Relaxed structures from a DFT study of interstitial H near the interface of amorphous SiO2 on amorphous InGaZnO4 (model 2)

They can include metastable forms and reference structures, such as a clean host or a free molecule. Learned potentials proposed many of the starting structures, and made any amorphous part.

A periodic cell (Ga40In40O300Si70Zn40), relaxed in HSE06:
490
Lattice="11 11 0 -11 11 0 0 0 26.7144" pbc="T T T"
In -2.659 5.686 0.051
In -0.002 9.042 0.08
O -7.469 9.069 0.126
O 3.531 9.069 0.126
O -4.052 12.401 0.129
O 6.948 12.401 0.129
In -2.66 16.686 0.051
In -0.002 20.042 0.08
Zn -1.991 12.145 0.207
Zn 9.009 12.145 0.207
O -3.777 3.893 0.529
O -3.777 14.893 0.529
Zn -0.297 3.51 0.623
Zn -0.297 14.51 0.623
O -4.278 6.869 0.736
O 6.722 6.869 0.736
O -4.181 9.437 0.912
O 6.819 9.437 0.912
Zn -5.125 11.097 0.941
Zn 5.875 11.097 0.941
O -1.252 10.555 0.986
O 9.748 10.555 0.986
Ga -8.455 10.539 1.107
Ga 2.545 10.539 1.107
Zn 2.683 7.581 1.23
Zn 2.683 18.581 1.23
O -1.216 7.863 1.353
O -1.216 18.863 1.353
O -1.508 2.394 1.748
Zn 2.332 2.586 1.733
O 3.983 6.274 1.715
O -1.508 13.394 1.748
Zn 2.332 13.586 1.733
O 3.983 17.274 1.715
O 1.468 9.185 1.811
O -6.769 11.028 1.804
O 4.231 11.028 1.804
O 1.468 20.185 1.811
O 0.975 4.082 2.033
O 0.975 15.082 2.033
O -1.949 5.331 2.058
O -1.949 16.331 2.058
O -9.366 11.869 2.155
O 1.634 11.869 2.155
Zn -0.275 6.538 2.334
In -2.486 9.239 2.272
In 8.514 9.239 2.272
Zn -0.275 17.538 2.334
Zn -0.444 0.758 2.43
Zn -0.444 11.758 2.43
In -3.101 3.431 2.595
In -5.253 6.665 2.597
In 5.747 6.665 2.597
In -3.101 14.431 2.595
O 1.507 6.843 2.942
O 1.507 17.843 2.942
O -7.49 14.36 2.976
O 3.51 14.36 2.976
In 2.867 5.282 3.208
In 2.867 16.282 3.208
O -4.399 13.03 3.395
O 6.602 13.03 3.395
O -3.526 7.649 3.455
O 7.474 7.649 3.455
Ga -6.444 10.28 3.486
Ga 4.556 10.28 3.486
O -2.073 10.825 3.538
O 8.927 10.825 3.538
O -4.238 5.08 3.646
Ga 1.637 8.6 3.638
O -4.238 16.08 3.646
Ga 1.637 19.6 3.638
O -7.468 8.776 3.734
O 3.532 8.776 3.734
In 0.09 3.636 3.844
Ga -2.5 5.988 3.804
O -4.647 10.204 3.778
O 6.353 10.204 3.778
In 0.09 14.636 3.844
Ga -2.501 16.988 3.804
Zn -6.199 13.417 4.025
Zn 4.801 13.417 4.025
O 0.155 1.657 4.225
O 0.155 12.657 4.225
Zn -9.091 11.835 4.266
Zn 1.909 11.835 4.266
O -1.847 4.059 4.377
O 4.449 6.281 4.425
O -0.918 6.699 4.407
Ga -3.642 11.676 4.425
Ga 7.358 11.676 4.425
O -1.847 15.059 4.377
O 4.449 17.281 4.425
O -0.918 17.699 4.407
O -7.144 11.64 4.513
O 3.856 11.64 4.513
O 0.919 10.02 4.616
O 0.919 21.02 4.616
O 1.548 4.668 5.09
Zn -4.118 8.692 5.12
Zn 6.882 8.692 5.12
Zn -0.914 11.118 5.144
Zn 10.086 11.118 5.144
O 1.548 15.668 5.09
Ga -5.261 16.158 5.331
Ga 5.739 16.158 5.331
Ga -7.285 7.734 5.465
Ga 3.715 7.734 5.465
O 1.785 7.796 5.546
O 1.785 18.797 5.546
O -2.383 12.349 5.648
O 8.617 12.349 5.648
O -6.437 14.68 5.591
O 4.563 14.68 5.591
O -5.972 9.025 5.98
O 5.028 9.025 5.98
Ga 2.772 3.647 6.144
In 0.249 6.364 6.112
O -4.364 6.731 6.14
O 6.636 6.731 6.14
O -2.695 9.574 6.11
O 8.305 9.574 6.11
Ga 2.772 14.647 6.144
In 0.249 17.364 6.112
O -4.836 11.974 6.26
O 6.164 11.975 6.26
O -8.655 12.841 6.277
O 2.345 12.841 6.277
In -1.989 3.25 6.39
O -3.954 4.231 6.408
In -1.989 14.25 6.39
O -3.954 15.231 6.408
Ga 1.094 9.503 6.465
In -6.691 11.077 6.528
In 4.309 11.078 6.528
Ga 1.094 20.503 6.465
O -0.001 10.996 6.916
O -0.001 21.996 6.916
O 3.949 6.704 7.043
O 3.949 17.704 7.043
O -1.454 5.32 7.088
O -1.454 16.32 7.088
Ga -3.265 5.8 7.323
O -8.306 9.9 7.272
O 2.694 9.9 7.272
Zn -3.147 11.391 7.288
Zn 7.853 11.391 7.288
Zn -4.843 13.7 7.281
Zn 6.157 13.7 7.281
Ga -3.265 16.8 7.323
Ga 0.881 1.516 7.407
O -0.142 3.033 7.381
O -0.131 8.346 7.444
Ga 0.881 12.516 7.407
O -0.142 14.033 7.381
O -0.132 19.346 7.444
Zn -5.449 7.752 7.501
Zn 5.551 7.752 7.501
Ga -1.954 8.844 7.582
Ga -1.954 19.844 7.582
O 2.811 4.141 7.901
O 2.811 15.141 7.901
O -2.954 13.283 8.135
O 8.046 13.283 8.135
O 1.044 6.111 8.17
O 1.044 17.111 8.17
O -2.787 7.399 8.344
O -2.787 18.399 8.344
Ga 2.949 5.976 8.373
Ga 2.949 16.976 8.373
Zn -0.08 4.544 8.602
O -6.597 11.628 8.601
O 4.403 11.628 8.601
Zn -0.08 15.544 8.602
O -2.634 10.123 8.79
O 8.366 10.123 8.79
Zn -7.681 13.529 8.883
Zn 3.319 13.529 8.883
O -5.6 14.083 9.011
O 5.4 14.083 9.011
O -3.829 5.271 9.066
O -5.584 8.749 9.065
O 5.416 8.749 9.065
O -9.364 12.484 9.086
O 1.636 12.484 9.086
O -3.829 16.271 9.066
Ga 0.64 7.83 9.229
In -7.459 9.712 9.178
In 3.541 9.712 9.178
Ga 0.64 18.83 9.229
O 2.548 7.751 9.551
O 2.548 18.751 9.551
Ga -2.404 2.707 9.814
O 4.15 5.772 9.819
Ga -2.314 6.199 9.823
Ga -2.404 13.707 9.814
O 4.15 16.772 9.819
Ga -2.314 17.199 9.823
Ga -5.361 15.669 9.92
Ga 5.639 15.669 9.92
O 0.48 9.581 10.049
Zn -1.185 10.584 10.034
Zn 9.815 10.584 10.034
O 0.48 20.581 10.049
O -1.52 4.4 10.131
O -1.52 15.4 10.131
O -1.051 1.518 10.191
O -0.7 7.091 10.235
O -1.051 12.518 10.191
O -0.7 18.091 10.235
In -3.975 8.983 10.299
In 7.025 8.983 10.299
In -5.718 12.365 10.407
In 5.282 12.365 10.407
Ga 0.679 1.997 10.541
Ga 0.679 12.997 10.541
O 1.039 3.791 10.91
O -7.299 13.648 10.859
O 3.701 13.648 10.859
O 1.039 14.791 10.91
Ga 3.671 7.077 11.148
O -7.537 10.559 11.062
O 3.463 10.559 11.062
O -3.65 13.166 11.104
O 7.35 13.166 11.104
Ga 3.671 18.077 11.148
O -3.15 7.153 11.18
O -3.15 18.153 11.18
O -4.916 10.654 11.293
O 6.084 10.654 11.293
O -2.297 9.749 11.531
O 8.703 9.749 11.531
Ga 2.739 3.897 11.694
In -9.452 10.105 11.746
In 1.548 10.105 11.746
Ga 2.739 14.897 11.694
O -5.078 15.762 11.746
O 5.922 15.763 11.746
Zn -0.431 4.679 11.919
O -5.735 7.869 11.889
O 5.265 7.869 11.889
Zn -0.431 15.679 11.919
O 0.911 1.095 12.115
O 0.911 12.095 12.115
In -1.368 7.959 12.248
In -1.368 18.959 12.248
O 2.984 5.67 12.257
O 2.674 8.255 12.283
O 2.984 16.67 12.257
O 2.674 19.255 12.283
In -3.389 11.412 12.439
In 7.611 11.412 12.439
Zn -4.087 14.4 12.679
Zn 6.913 14.4 12.679
O -0.252 6.318 12.836
In -4.335 6.434 12.772
In -6.635 9.642 12.754
In 4.365 9.642 12.754
O -0.252 17.318 12.836
In -4.335 17.434 12.772
Zn 1.437 7.043 13.187
Zn 1.437 18.043 13.187
O 0.284 9.062 13.301
O 0.284 20.062 13.301
O 2.617 3.412 13.466
O -4.813 12.835 13.492
O 6.187 12.835 13.492
O 2.617 14.412 13.466
O -0.665 3.454 13.62
O -2.928 4.725 13.563
O -0.665 14.454 13.62
O -2.928 15.725 13.563
O -2.859 7.583 13.834
O -8.576 10.475 13.798
O 2.424 10.475 13.798
O -2.859 18.583 13.834
In 0.956 2.113 13.892
O -2.056 11.673 13.875
O 8.944 11.672 13.875
In 0.956 13.113 13.892
O -5.426 10.478 14.17
O 5.574 10.478 14.17
In 3.462 5.087 14.279
In 3.462 16.087 14.279
O -5.726 6.217 14.422
O 5.274 6.217 14.422
Si 1.12 9.849 14.483
Si 1.12 20.849 14.483
Si -1.83 4.08 14.591
Si -1.83 15.08 14.591
Si -5.392 11.983 14.751
Si 5.608 11.983 14.751
O -10.849 11.058 15.003
O 0.151 11.058 15.003
O 2.164 6.503 15.081
O 2.164 17.503 15.081
Si -1.486 10.952 15.163
Si 9.514 10.952 15.163
O -6.838 12.54 15.236
O 4.162 12.54 15.236
O -2.689 3.002 15.449
Si -2.845 8.087 15.369
O -2.014 9.455 15.371
O 8.986 9.455 15.371
O -2.689 14.002 15.449
Si -2.845 19.087 15.369
O -6.979 8.229 15.621
O 4.021 8.229 15.621
O 1.641 2.446 15.738
Si -5.707 7.232 15.717
Si 5.293 7.232 15.717
O 1.641 13.446 15.738
O -1.141 4.99 15.765
O -4.409 8.148 15.811
O 6.591 8.148 15.811
O 1.428 8.908 15.751
O -1.141 15.99 15.765
O 1.428 19.908 15.751
O -4.406 12.125 16.042
O 6.594 12.125 16.042
Si 2.515 7.765 16.051
Si -7.834 13.409 16.138
Si 3.166 13.409 16.138
Si 2.515 18.765 16.051
O 3.869 3.986 16.163
O 3.869 14.986 16.163
O -2.172 7.187 16.506
O -1.825 11.754 16.513
O 9.175 11.754 16.513
Si -3.023 12.829 16.498
Si 7.977 12.829 16.498
O -2.172 18.187 16.506
O -5.913 6.217 16.961
O 5.087 6.217 16.961
Si -1.604 5.807 17.087
Si -1.604 16.807 17.087
Si 4.652 4.738 17.43
Si 4.653 15.738 17.43
O 2.542 7.504 17.627
O 2.542 18.504 17.627
O -7.82 12.949 17.672
O 3.18 12.948 17.672
O -5.075 14.887 17.84
O 5.925 14.887 17.84
O -2.741 5.025 17.925
O -2.742 16.025 17.925
O -3.05 13.388 18.011
O 7.95 13.388 18.011
O -0.447 6.168 18.157
O -0.447 17.168 18.157
O 0.768 0.778 18.414
O 0.768 11.778 18.414
Si -3.605 3.805 18.517
Si -3.605 14.805 18.517
O 3.652 4.823 18.665
O 3.652 15.823 18.665
Si -8.961 12.763 18.79
Si 2.039 12.763 18.79
Si 2.578 7.909 19.19
Si 2.578 18.909 19.19
O 1.42 3.175 19.27
O -1.111 9.773 19.255
O 1.42 14.175 19.27
O -1.111 20.773 19.255
O -8.006 9.445 19.44
O 2.994 9.445 19.44
Si -0.125 11.047 19.565
Si 10.875 11.047 19.565
Si -0.14 6.54 19.71
Si -0.14 17.54 19.71
O 1.136 7.519 19.774
O 1.136 18.519 19.774
O 3.652 7.041 20.006
O -8.085 12.066 19.963
O 2.915 12.066 19.963
O 3.652 18.041 20.006
O -3.658 3.843 20.123
O -3.658 14.843 20.123
Si 3.803 5.453 20.156
Si 3.803 16.453 20.156
O -1.057 1.129 20.349
O -1.057 12.129 20.349
O -1.298 7.426 20.433
O -1.298 18.426 20.433
O 0.133 5.139 20.494
Si -8.423 10.59 20.515
Si 2.577 10.59 20.515
O 0.133 16.139 20.494
Si -1.69 8.989 20.597
O -10.019 10.504 20.628
O 0.981 10.504 20.628
Si -1.69 19.989 20.597
Si 1.269 3.989 20.66
Si 1.269 14.989 20.66
O -5.742 16.248 20.746
O 5.258 16.248 20.746
O 2.657 4.745 21.034
O -3.279 9.052 20.958
O 7.721 9.052 20.958
O 2.657 15.745 21.034
Si -4.508 15.44 21.366
Si 6.491 15.44 21.366
O 0.996 2.873 21.793
O -1.16 9.977 21.827
O 9.84 9.977 21.827
Si -1.586 11.587 21.789
Si 9.414 11.587 21.789
O 0.996 13.873 21.793
O -3.204 11.534 21.897
O 7.796 11.534 21.897
O -7.777 10.449 21.958
O 3.223 10.449 21.958
O -3.632 5.46 22.222
Si -3.727 10.007 22.221
Si 7.274 10.008 22.221
O -3.632 16.46 22.222
O -5.316 9.877 22.311
O 5.684 9.877 22.311
O -5.132 14.248 22.252
O 5.868 14.247 22.252
O -0.947 1.517 22.936
O -0.947 12.517 22.936
Si -6.576 10.597 23.001
Si 4.424 10.597 23.001
Si 0.469 2.271 23.185
Si 0.469 13.271 23.185
O -1.374 4.987 23.402
O -2.185 7.391 23.366
O -6.133 12.101 23.358
O 4.867 12.101 23.358
O -1.374 15.987 23.402
O -2.185 18.391 23.366
Si -2.738 5.868 23.5
Si -2.738 16.868 23.5
Si -5.7 13.624 23.606
Si 5.3 13.624 23.606
O -3.129 9.72 23.709
O 7.871 9.72 23.709
O -9.613 12.226 24.032
O 1.387 12.226 24.032
O 0.472 3.486 24.231
O -7.051 14.358 24.175
O 3.949 14.358 24.175
O 0.472 14.486 24.231
O 0.94 6.007 24.294
O 0.94 17.007 24.294
Si -2.117 8.644 24.389
O -7.074 9.902 24.357
O 3.926 9.902 24.357
Si -2.117 19.644 24.389
Si -0.223 4.898 24.504
Si -0.223 15.898 24.504
O -4.553 13.796 24.746
O 6.447 13.796 24.746
O 3.221 7.356 24.795
O 3.221 18.355 24.795
O -3.469 5.61 24.884
O -0.684 9.141 24.857
O -3.469 16.61 24.884
O -0.684 20.141 24.857
Si 2.065 6.384 25.392
Si -6.986 8.657 25.366
Si 4.014 8.657 25.366
Si 2.065 17.384 25.392
O -5.409 8.304 25.469
O 5.591 8.304 25.469
Si 1.206 1.284 25.657
Si 3.461 3.528 25.703
Si 1.206 12.284 25.657
Si 3.461 14.528 25.703
O -2.829 8.148 25.788
O -2.829 19.148 25.788
O 2.777 4.973 25.903
O 2.777 15.973 25.903
O -0.787 4.908 26.043
O -0.787 15.908 26.043
O -0.214 1.839 26.188
O 2.369 2.388 26.248
O -0.214 12.839 26.188
O 2.369 13.388 26.248
O -9.456 10.831 26.267
O 1.544 10.831 26.267
Si -4.654 13.861 26.365
Si 6.346 13.861 26.365
O 1.322 7.154 26.598
Si -4.244 8.216 26.55
Si 6.756 8.216 26.55
O 1.322 18.154 26.598
O -6.25 14.162 26.656
O 4.749 14.162 26.656

A periodic cell (Ga40HIn40O300Si70Zn40, charge +1), relaxed in HSE06:
491
Lattice="11 11 0 -11 11 0 0 0 26.7144" pbc="T T T"
In -2.651 5.684 0.043
O -7.463 9.072 0.129
In -0.036 9.082 0.069
O -4.057 12.416 0.115
O 6.969 12.407 0.139
In -2.657 16.709 0.054
In 0.013 20.039 0.091
O 3.51 9.04 0.153
Zn -1.996 12.163 0.193
Zn 9.026 12.157 0.223
O -3.766 3.894 0.525
O -3.786 14.91 0.523
Zn -0.286 3.523 0.632
Zn -0.299 14.518 0.622
O -4.257 6.872 0.742
H 4.169 5.683 0.837
O 6.652 6.86 0.755
O -4.175 9.44 0.913
O 6.819 9.435 0.937
Zn -5.117 11.098 0.924
O -1.273 10.575 0.983
O 9.762 10.562 0.997
Zn 5.893 11.114 0.958
Ga -8.443 10.541 1.108
Ga 2.532 10.562 1.121
Zn 2.585 7.621 1.225
Zn 2.694 18.583 1.229
O -1.192 7.886 1.371
O -1.215 18.86 1.357
O 4.011 6.229 1.618
Zn 2.357 2.58 1.725
O -1.515 13.401 1.737
Zn 2.32 13.61 1.722
O 3.997 17.279 1.714
O -1.484 2.415 1.779
O 1.431 9.216 1.825
O -6.757 11.042 1.797
O 4.232 11.033 1.789
O 1.471 20.196 1.813
O -1.927 5.333 2.048
O 0.961 15.102 2.034
O 1 4.085 2.059
O -1.963 16.342 2.056
O -9.346 11.88 2.162
O 1.629 11.89 2.159
Zn -0.252 6.548 2.333
In -2.486 9.251 2.282
In 8.537 9.251 2.281
Zn -0.256 17.53 2.321
Zn -0.429 0.75 2.442
Zn -0.456 11.776 2.434
In -3.116 3.437 2.589
In -5.243 6.678 2.598
In -3.1 14.434 2.585
In 5.815 6.695 2.663
O -7.366 14.435 2.808
O 1.588 6.849 2.875
O 1.523 17.852 2.932
O 3.499 14.366 2.975
In 2.883 16.295 3.215
In 2.8 5.218 3.302
O -4.394 13.039 3.391
O 6.594 13.028 3.383
O -3.505 7.652 3.461
O 7.52 7.661 3.483
Ga -6.434 10.295 3.483
Ga 4.563 10.291 3.474
O -2.066 10.839 3.541
O 8.925 10.836 3.544
O -4.233 5.088 3.635
Ga 1.645 8.617 3.642
Ga 1.645 19.601 3.64
O -7.462 8.794 3.736
O 3.553 8.763 3.668
O -4.229 16.085 3.657
In 0.032 3.605 3.821
Ga -2.486 5.991 3.79
O -4.638 10.211 3.779
O 6.357 10.209 3.772
Ga -2.465 16.97 3.826
In 0.101 14.652 3.857
Zn -6.207 13.433 3.977
Zn 4.796 13.426 4.016
O 0.156 1.642 4.232
O 0.15 12.671 4.228
O 4.449 6.308 4.319
Zn -9.093 11.817 4.284
Zn 1.909 11.861 4.271
O -1.874 4.07 4.382
O -0.869 6.678 4.368
Ga -3.643 11.689 4.431
Ga 7.351 11.689 4.435
O -1.848 15.065 4.374
O 4.46 17.296 4.424
O -0.881 17.686 4.401
O 3.855 11.64 4.506
O -7.135 11.667 4.502
O 0.936 10.034 4.622
O 0.918 21.018 4.617
O 1.543 4.636 5.063
Zn -4.112 8.699 5.127
Zn 6.893 8.717 5.132
Zn -0.914 11.13 5.149
O 1.56 15.677 5.091
Zn 10.073 11.107 5.157
Ga -5.274 16.151 5.33
Ga 5.746 16.166 5.328
Ga 3.718 7.744 5.433
Ga -7.277 7.746 5.468
O 1.793 7.787 5.496
O -6.507 14.73 5.493
O 1.794 18.8 5.544
O 4.567 14.687 5.579
O -2.383 12.36 5.653
O 8.618 12.362 5.651
O -5.964 9.036 5.981
O 5.023 9.022 5.953
In 0.229 6.381 6.126
O -4.358 6.74 6.136
O 6.615 6.719 6.123
O -2.676 9.576 6.103
O 8.321 9.582 6.111
Ga 2.781 14.654 6.145
In 0.259 17.366 6.126
Ga 2.751 3.632 6.163
O -4.83 11.979 6.265
O 6.168 11.973 6.25
O -8.657 12.828 6.28
O 2.351 12.845 6.271
In -1.99 3.258 6.405
O -3.957 4.236 6.409
In -1.986 14.258 6.395
O -3.985 15.215 6.41
Ga 1.094 9.522 6.466
In -6.688 11.087 6.527
In 4.305 11.091 6.525
Ga 1.097 20.501 6.467
O 0.003 11.009 6.918
O -0.004 21.991 6.919
O 3.953 6.664 6.976
O 3.954 17.71 7.041
O -1.456 5.327 7.077
O -1.469 16.319 7.074
Ga -3.267 5.805 7.324
O -8.301 9.904 7.266
O 2.706 9.881 7.256
Zn -3.131 11.386 7.291
Zn 7.861 11.398 7.298
Zn -4.799 13.672 7.33
Zn 6.159 13.702 7.28
Ga -3.28 16.794 7.317
Ga 0.874 1.51 7.415
O -0.128 3.044 7.372
O -0.122 8.343 7.421
Ga 0.886 12.53 7.408
O -0.129 14.051 7.37
O -0.13 19.343 7.441
Zn 5.534 7.744 7.487
Zn -5.444 7.756 7.503
Ga -1.951 8.845 7.585
Ga -1.952 19.842 7.59
O 2.824 4.139 7.905
O 2.819 15.149 7.899
O 1.051 6.104 8.145
O -2.931 13.283 8.142
O 8.046 13.286 8.136
O 1.044 17.108 8.169
O -2.78 7.399 8.341
O -2.802 18.395 8.327
Ga 2.96 5.985 8.354
Ga 2.953 16.986 8.374
Zn -0.063 4.537 8.622
O -6.595 11.631 8.601
O 4.404 11.629 8.592
Zn -0.071 15.542 8.618
O -2.626 10.123 8.788
O 8.364 10.12 8.791
Zn -7.677 13.521 8.891
Zn 3.323 13.542 8.889
O 5.411 8.747 9.044
O -5.598 14.075 9.026
O 5.4 14.085 9.008
O -3.826 5.274 9.064
O -5.577 8.757 9.063
O -9.364 12.483 9.087
O 1.644 12.49 9.082
O -3.825 16.26 9.06
Ga 0.649 7.831 9.225
In -7.455 9.713 9.176
In 3.541 9.718 9.175
Ga 0.642 18.836 9.232
O 2.556 7.742 9.515
O 2.549 18.752 9.542
Ga -2.406 2.704 9.822
O 4.172 5.789 9.792
Ga -2.308 6.197 9.822
Ga -2.395 13.704 9.83
O 4.157 16.779 9.816
Ga -2.316 17.198 9.815
Ga -5.356 15.666 9.923
Ga 5.642 15.672 9.919
O 0.49 9.582 10.032
Zn -1.182 10.581 10.039
Zn 9.806 10.579 10.047
O -1.519 4.398 10.127
O -1.515 15.401 10.129
O 0.479 20.584 10.051
O -1.049 1.515 10.178
O -0.69 7.087 10.222
O -1.039 12.515 10.187
O -0.709 18.098 10.22
In -3.979 8.976 10.314
In 7.009 8.973 10.303
In -5.729 12.355 10.427
In 5.283 12.369 10.406
Ga 0.677 1.995 10.541
Ga 0.69 12.996 10.543
O 1.034 3.796 10.89
O -7.306 13.646 10.863
O 3.703 13.651 10.86
O 1.043 14.794 10.9
Ga 3.683 7.071 11.138
O -7.529 10.565 11.059
O 3.459 10.562 11.055
O -3.645 13.163 11.11
O 7.346 13.161 11.105
O -3.141 7.147 11.181
O -3.153 18.146 11.172
Ga 3.681 18.076 11.152
O -4.912 10.65 11.302
O 6.076 10.652 11.284
O -2.293 9.745 11.53
O 8.691 9.744 11.533
Ga 2.729 3.895 11.694
In -9.447 10.109 11.745
In 1.546 10.104 11.743
Ga 2.74 14.9 11.698
O -5.078 15.761 11.745
O 5.927 15.763 11.742
Zn -0.433 4.672 11.923
O -5.722 7.872 11.885
O 5.274 7.874 11.877
Zn -0.427 15.676 11.921
O 0.912 1.098 12.113
O 0.92 12.095 12.117
O 2.997 5.666 12.245
In -1.37 18.958 12.245
In -1.366 7.956 12.254
O 2.675 8.248 12.255
O 2.992 16.671 12.257
O 2.683 19.257 12.275
In -3.388 11.41 12.448
In 7.591 11.4 12.452
Zn -4.089 14.398 12.683
Zn 6.912 14.399 12.679
O -0.244 6.317 12.826
In -4.33 6.43 12.777
In -6.633 9.64 12.759
In 4.362 9.641 12.75
O -0.245 17.322 12.821
In -4.332 17.43 12.773
Zn 1.445 7.042 13.179
Zn 1.44 18.051 13.187
O 0.291 9.058 13.295
O 0.29 20.058 13.296
O 2.598 3.417 13.464
O -4.82 12.832 13.491
O 6.178 12.839 13.49
O 2.609 14.415 13.467
O -0.669 3.455 13.617
O -2.928 4.728 13.557
O -0.665 14.458 13.617
O -2.928 15.727 13.557
O -2.856 7.583 13.834
O -8.574 10.474 13.794
O 2.435 10.459 13.792
O -2.857 18.581 13.829
In 0.946 2.108 13.896
O -2.042 11.678 13.869
O 8.946 11.681 13.864
In 0.951 13.115 13.896
O -5.422 10.476 14.173
O 5.586 10.481 14.156
In 3.461 5.08 14.28
In 3.459 16.086 14.286
O -5.728 6.217 14.42
O 5.271 6.214 14.415
Si 1.126 9.844 14.481
Si 1.121 20.849 14.48
Si -1.833 4.081 14.589
Si -1.831 15.082 14.589
Si -5.394 11.982 14.756
Si 5.605 11.984 14.751
O -10.851 11.059 14.992
O 0.159 11.055 14.997
O 2.167 6.504 15.074
O 2.162 17.508 15.078
Si -1.48 10.955 15.16
Si 9.511 10.958 15.153
O -6.84 12.534 15.241
O 4.158 12.531 15.237
O -2.695 3.004 15.443
Si -2.843 8.09 15.37
O -2.017 9.461 15.364
O 8.977 9.463 15.355
O -2.691 14.002 15.44
Si -2.843 19.089 15.364
O -6.979 8.229 15.624
O 4.023 8.226 15.62
O 1.637 2.44 15.738
Si -5.708 7.231 15.719
Si 5.293 7.226 15.715
O 1.64 13.441 15.741
O -1.143 4.992 15.761
O -4.407 8.143 15.811
O 6.594 8.137 15.808
O 1.429 8.905 15.75
O -1.143 15.993 15.762
O 1.429 19.913 15.751
O -4.401 12.125 16.041
O 6.595 12.125 16.039
Si 2.517 7.763 16.052
Si -7.84 13.4 16.143
Si 3.164 13.403 16.143
Si 2.514 18.768 16.053
O 3.862 3.977 16.164
O 3.865 14.981 16.165
O -2.162 7.194 16.505
O -1.818 11.76 16.508
O 9.176 11.759 16.505
Si -3.019 12.832 16.495
Si 7.977 12.831 16.495
O -2.154 18.2 16.5
O -5.918 6.213 16.959
O 5.083 6.207 16.955
Si -1.605 5.809 17.085
Si -1.608 16.812 17.084
Si 4.646 4.731 17.43
Si 4.65 15.735 17.431
O 2.543 7.503 17.628
O 2.535 18.503 17.628
O -7.834 12.937 17.677
O 3.182 12.942 17.677
O -5.085 14.878 17.846
O 5.924 14.883 17.836
O -2.748 5.03 17.918
O -2.763 16.038 17.905
O -3.044 13.397 18.006
O 7.953 13.39 18.008
O -0.448 6.162 18.158
O -0.459 17.159 18.167
O 0.748 0.771 18.425
O 0.772 11.774 18.42
Si -3.607 3.807 18.512
Si -3.609 14.811 18.509
O 3.643 4.82 18.662
O 3.654 15.82 18.669
Si -8.978 12.755 18.794
Si 2.042 12.758 18.798
Si 2.574 7.906 19.192
Si 2.568 18.906 19.192
O 1.406 3.17 19.269
O -1.11 9.772 19.257
O 1.424 14.17 19.276
O -1.131 20.762 19.273
O -8.022 9.443 19.445
O 2.993 9.44 19.449
Si -0.124 11.044 19.57
Si 10.856 11.038 19.576
Si -0.144 6.538 19.71
Si -0.148 17.534 19.718
O 1.13 7.519 19.772
O 1.126 18.515 19.775
O 3.644 7.034 20.01
O -8.104 12.062 19.972
O 2.916 12.06 19.973
O 3.645 18.04 20.006
O -3.66 3.847 20.118
O -3.649 14.857 20.116
Si 3.796 5.446 20.155
Si 3.801 16.453 20.159
O -1.079 1.116 20.363
O -1.304 7.423 20.433
O -1.056 12.126 20.355
O -1.306 18.414 20.45
O 0.129 5.139 20.498
Si -8.44 10.585 20.521
Si 2.575 10.585 20.524
O 0.131 16.133 20.501
Si -1.694 8.987 20.595
O -10.036 10.498 20.64
O 0.979 10.501 20.638
Si -1.703 19.976 20.616
Si 1.261 3.985 20.657
Si 1.27 14.987 20.663
O -5.748 16.243 20.743
O 5.256 16.253 20.753
O 2.653 4.733 21.034
O 7.709 9.032 20.989
O -3.284 9.052 20.953
O 2.657 15.743 21.038
Si -4.512 15.436 21.357
Si 6.493 15.444 21.362
O 0.984 2.869 21.792
O -1.166 9.971 21.832
O 9.827 9.964 21.848
Si -1.586 11.583 21.793
Si 9.399 11.572 21.805
O 0.997 13.872 21.799
O -3.204 11.534 21.903
O 7.782 11.516 21.929
O -7.793 10.444 21.965
O 3.216 10.441 21.971
O -3.627 5.461 22.219
Si -3.733 10.007 22.214
O -5.135 14.23 22.227
O -3.651 16.448 22.239
O -5.324 9.883 22.298
O 5.672 9.857 22.348
Si 7.262 9.989 22.251
O 5.877 14.25 22.252
O -0.957 1.506 22.947
O -0.945 12.509 22.943
Si -6.584 10.592 22.997
Si 4.414 10.601 23.015
Si 0.461 2.257 23.18
Si 0.468 13.27 23.187
O -1.369 4.979 23.4
O -2.171 7.386 23.366
O -6.147 12.098 23.364
O 4.865 12.105 23.355
O -1.388 15.976 23.415
O -2.198 18.376 23.392
Si -2.732 5.865 23.494
Si -2.754 16.853 23.514
Si -5.704 13.619 23.584
Si 5.306 13.625 23.603
O -3.146 9.709 23.705
O 7.853 9.702 23.745
O -9.62 12.214 24.031
O 1.392 12.229 24.036
O -7.058 14.367 24.146
O 0.47 3.466 24.237
O 3.959 14.363 24.178
O 0.467 14.483 24.237
O 0.966 5.969 24.273
O 0.937 17.005 24.3
Si -2.12 8.646 24.379
O -7.066 9.896 24.358
O 3.911 9.932 24.39
Si -2.134 19.625 24.416
Si -0.219 4.882 24.498
Si -0.227 15.896 24.507
O -4.561 13.802 24.728
O 6.454 13.787 24.746
O 3.217 7.372 24.789
O -0.687 9.156 24.843
O 3.223 18.352 24.803
O -3.46 5.607 24.881
O -3.489 16.597 24.901
O -0.706 20.128 24.888
Si 2.065 6.391 25.37
Si -6.98 8.652 25.368
Si 3.999 8.674 25.378
Si 2.065 17.38 25.396
O -5.404 8.296 25.476
O 5.574 8.317 25.49
Si 1.206 1.287 25.653
Si 3.463 3.528 25.672
Si 1.211 12.289 25.658
Si 3.47 14.53 25.705
O -2.816 8.15 25.79
O -2.849 19.109 25.819
O 2.844 5.01 25.926
O 2.779 15.971 25.909
O -0.768 4.911 26.042
O -0.791 15.916 26.048
O -0.205 1.846 26.207
O 2.369 2.407 26.229
O -0.207 12.842 26.194
O -9.447 10.842 26.272
O 1.543 10.832 26.272
O 2.378 13.388 26.253
Si -4.649 13.877 26.346
Si 6.355 13.862 26.362
O 1.3 7.14 26.572
Si -4.233 8.216 26.551
Si 6.735 8.219 26.574
O -6.245 14.209 26.634
O 1.325 18.152 26.604
O 4.76 14.162 26.659
